Relaxed surfaces of Ti3Co20B6 (Fm-3m)

Miller indices refer to the conventional cell with roughly a = 10.5 Å. A slab's termination, or an adsorbate's site, needn't be the most stable one. Unless it was free, the lattice is the bulk crystal's, which may come from another functional.

A (111) slab (12 B, 40 Co and 6 Ti atoms, net moment 48 μB), relaxed in r2SCAN with the first 19 atoms held:
58
Lattice="7.3955 0 0 -3.6978 6.4047 0 0 0 26.166" pbc="T T F"
Co 1.966 1.135 11.975
Co 5.429 1.135 11.975
Co 3.698 4.134 11.975
Co 0 2.788 12.192
Co -1.283 5.011 12.192
Co 1.283 5.011 12.192
B 3.698 0.159 12.665
B 1.987 3.123 12.665
B 5.409 3.123 12.665
Ti 0 0 12.778
Co 3.698 2.135 13.388
Co 2.415 0.088 14.287
Co 4.981 0.088 14.287
Co 1.283 2.047 14.287
Co 6.112 2.047 14.287
Ti 0 4.27 14.287
Co 2.566 4.27 14.287
Co 4.829 4.27 14.287
Co 0 0 15.186
Co 0 4.27 7.465
Ti 0 0 8.248
Co -1.218 2.233 8.3
Co 1.218 2.233 8.3
Co -2.373 4.233 8.3
Co 2.373 4.233 8.3
Co -1.155 6.343 8.3
Co 1.155 6.343 8.3
Co 3.698 2.135 8.891
Ti 0 4.27 9.828
B 1.991 1.15 9.867
B 5.404 1.15 9.867
B 3.698 4.105 9.867
Co 0 1.466 10.35
Co -2.428 5.672 10.35
Co 2.428 5.672 10.35
Co 3.698 0.19 10.55
Co 2.013 3.107 10.55
Co 5.382 3.107 10.55
Ti 3.698 2.135 15.757
B 0 1.956 15.938
B -2.003 5.427 15.938
B 2.003 5.427 15.938
Co -1.287 3.527 16.423
Co 1.287 3.527 16.423
Co 0 5.756 16.423
Co 1.764 1.019 16.549
Co 5.631 1.019 16.549
Co 3.698 4.368 16.549
Co 0 1.853 18.026
Co -2.093 5.478 18.026
Co 2.093 5.478 18.026
Co 3.698 0.672 18.28
Co 2.431 2.866 18.28
Co 4.965 2.866 18.28
B 1.733 1 18.546
B 5.663 1 18.546
B 3.698 4.404 18.546
Ti 0 4.27 18.551

A (111) slab (12 B, 40 Co and 6 Ti atoms, net moment 51.6 μB), relaxed in r2SCAN:
58
Lattice="7.3955 0 0 -3.6978 6.4047 0 0 0 25.3633" pbc="T T F"
Co -1.693 3.292 7.436
Co 1.693 3.292 7.436
Co 0 6.225 7.436
Co 1.404 0.811 7.506
Co 5.991 0.811 7.506
Co 3.698 4.783 7.506
B 0 2.193 8.07
B -1.799 5.308 8.07
B 1.799 5.308 8.07
Ti 3.698 2.135 8.325
Co 0 4.27 8.729
Ti 0 0 9.463
Co 2.552 0.007 9.683
Co 4.843 0.007 9.683
Co 1.282 2.207 9.683
Co 6.113 2.207 9.683
Co 2.428 4.191 9.683
Co 4.968 4.191 9.683
Co 3.698 2.135 10.606
Ti 0 4.27 11.194
B 2.003 1.156 11.317
B 5.392 1.156 11.317
B 3.698 4.092 11.317
Co 0 1.474 11.739
Co -2.421 5.668 11.739
Co 2.421 5.668 11.739
Co 3.698 0.125 11.979
Co 1.957 3.14 11.979
Co 5.439 3.14 11.979
Co 1.957 1.13 13.384
Co 5.439 1.13 13.384
Co 3.698 4.145 13.384
Co 0 2.796 13.624
Co -1.276 5.007 13.624
Co 1.276 5.007 13.624
B 3.698 0.178 14.046
B 2.003 3.113 14.046
B 5.392 3.113 14.046
Ti 0 0 14.169
Co 3.698 2.135 14.757
Co 2.428 0.079 15.68
Co 4.968 0.079 15.68
Co 1.282 2.063 15.68
Co 6.113 2.063 15.68
Co 2.552 4.263 15.68
Co 4.843 4.263 15.68
Ti 0 4.27 15.9
Co 0 0 16.634
Ti 3.698 2.135 17.038
B 0 2.077 17.293
B -1.899 5.366 17.293
B 1.899 5.366 17.293
Co 1.693 0.978 17.927
Co 5.702 0.978 17.927
Co -1.404 3.459 17.858
Co 1.404 3.459 17.858
Co 3.698 4.449 17.927
Co 0 5.891 17.858

A (110) slab (18 B, 60 Co and 9 Ti atoms, net moment 74.5 μB), relaxed in r2SCAN with the first 29 atoms held:
87
Lattice="7.3955 0 0 0 10.4589 0 0 0 24.662" pbc="T T F"
Co 3.698 5.229 11.048
Co 1.283 1.815 11.2
Co 6.112 1.815 11.2
Co 1.283 8.644 11.2
Co 6.112 8.644 11.2
Co 0 4.005 11.648
B 1.711 5.229 11.627
B 5.684 5.229 11.627
Co 0 6.454 11.648
B 1.987 0 11.903
B 5.409 0 11.903
Co 3.698 1.224 11.883
Co 3.698 9.235 11.883
Co 2.415 3.415 12.331
Co 4.981 3.415 12.331
Co 2.415 7.044 12.331
Co 4.981 7.044 12.331
Co 0 0 12.483
Co 1.966 1.224 13.614
Co 5.429 1.224 13.614
B 3.698 2.42 13.614
Ti 0 2.615 13.614
Co 1.131 5.229 13.614
Ti 3.698 5.229 13.614
Co 6.264 5.229 13.614
Ti 0 7.844 13.614
B 3.698 8.039 13.614
Co 1.966 9.235 13.614
Co 5.429 9.235 13.614
Co 0 0 7.44
Co 2.518 3.471 7.613
Co 4.878 3.471 7.613
Co 2.518 6.988 7.613
Co 4.878 6.988 7.613
Co 3.698 1.232 7.935
Co 3.698 9.227 7.935
B 1.959 0 8.044
B 5.437 0 8.044
Co 0 3.955 8.122
Co 0 6.504 8.122
B 1.612 5.229 8.244
B 5.784 5.229 8.244
Co 1.305 1.82 8.614
Co 6.09 1.82 8.614
Co 1.305 8.639 8.614
Co 6.09 8.639 8.614
Co 3.698 5.229 8.72
Ti 0 0 9.893
Ti 3.698 2.608 9.942
B 0 2.782 9.898
Co 1.708 4.008 9.919
Co 5.687 4.008 9.919
Co 1.708 6.45 9.919
Co 5.687 6.45 9.919
B 0 7.677 9.898
Ti 3.698 7.851 9.942
Co 2.566 0 9.952
Co 4.83 0 9.952
Co 0 0 14.856
Co 2.417 3.41 14.9
Co 4.978 3.41 14.9
Co 2.417 7.049 14.9
Co 4.978 7.049 14.9
B 2.039 0 15.249
B 5.356 0 15.249
Co 3.698 1.243 15.309
Co 3.698 9.216 15.309
Co 0 4.022 15.515
Co 0 6.437 15.515
B 1.768 5.229 15.585
B 5.627 5.229 15.585
Co 1.299 1.785 16.159
Co 6.096 1.785 16.159
Co 1.299 8.674 16.159
Co 6.096 8.674 16.159
Co 3.698 5.229 16.403
Ti 3.698 2.651 17.105
Ti 3.698 7.808 17.105
Co 2.554 0 17.195
Co 4.841 0 17.195
B 0 2.84 17.211
B 0 7.619 17.211
Co 1.629 4.035 17.261
Co 5.766 4.035 17.261
Co 1.629 6.424 17.261
Co 5.766 6.424 17.261
Ti 0 0 17.388

A (100) slab (12 B, 40 Co and 6 Ti atoms, net moment 49.5 μB), relaxed in r2SCAN with the first 20 atoms held:
58
Lattice="7.3955 0 0 0 7.3955 0 0 0 24.5538" pbc="T T F"
Co 3.698 1.966 11.384
Co 1.966 3.698 11.384
Co 5.429 3.698 11.384
Co 3.698 5.429 11.384
Co 1.283 1.283 11.974
Co 6.112 1.283 11.974
Co 1.283 6.112 11.974
Co 6.112 6.112 11.974
B 3.698 3.698 12.579
Ti 3.698 0 12.774
Ti 0 3.698 12.774
B 0 0 12.969
Co 2.415 2.415 13.574
Co 4.981 2.415 13.574
Co 2.415 4.981 13.574
Co 4.981 4.981 13.574
Co 1.731 0 14.165
Co 5.664 0 14.165
Co 0 1.731 14.165
Co 0 5.664 14.165
B 0 0 7.67
Ti 3.698 0 7.826
Ti 0 3.698 7.826
B 3.698 3.698 8.118
Co 1.308 1.308 8.313
Co 6.088 1.308 8.313
Co 1.308 6.088 8.313
Co 6.088 6.088 8.313
Co 3.698 1.952 8.964
Co 1.952 3.698 8.964
Co 5.444 3.698 8.964
Co 3.698 5.444 8.964
Ti 0 0 10.038
Co 2.556 0 10.173
Co 4.84 0 10.173
B 1.98 1.98 10.16
B 5.415 1.98 10.16
Co 0 2.556 10.173
Co 0 4.84 10.173
B 1.98 5.415 10.16
B 5.415 5.415 10.16
Co 3.698 1.127 15.403
B 1.695 1.695 15.372
B 5.701 1.695 15.372
Co 1.127 3.698 15.403
Ti 3.698 3.698 15.392
Co 6.268 3.698 15.403
B 1.695 5.701 15.372
B 5.701 5.701 15.372
Co 3.698 6.268 15.403
Co 1.8 0 16.626
Co 5.596 0 16.626
Co 0 1.8 16.626
Co 0 5.596 16.626
Co 2.481 2.481 17.159
Co 4.915 2.481 17.159
Co 2.481 4.915 17.159
Co 4.915 4.915 17.159
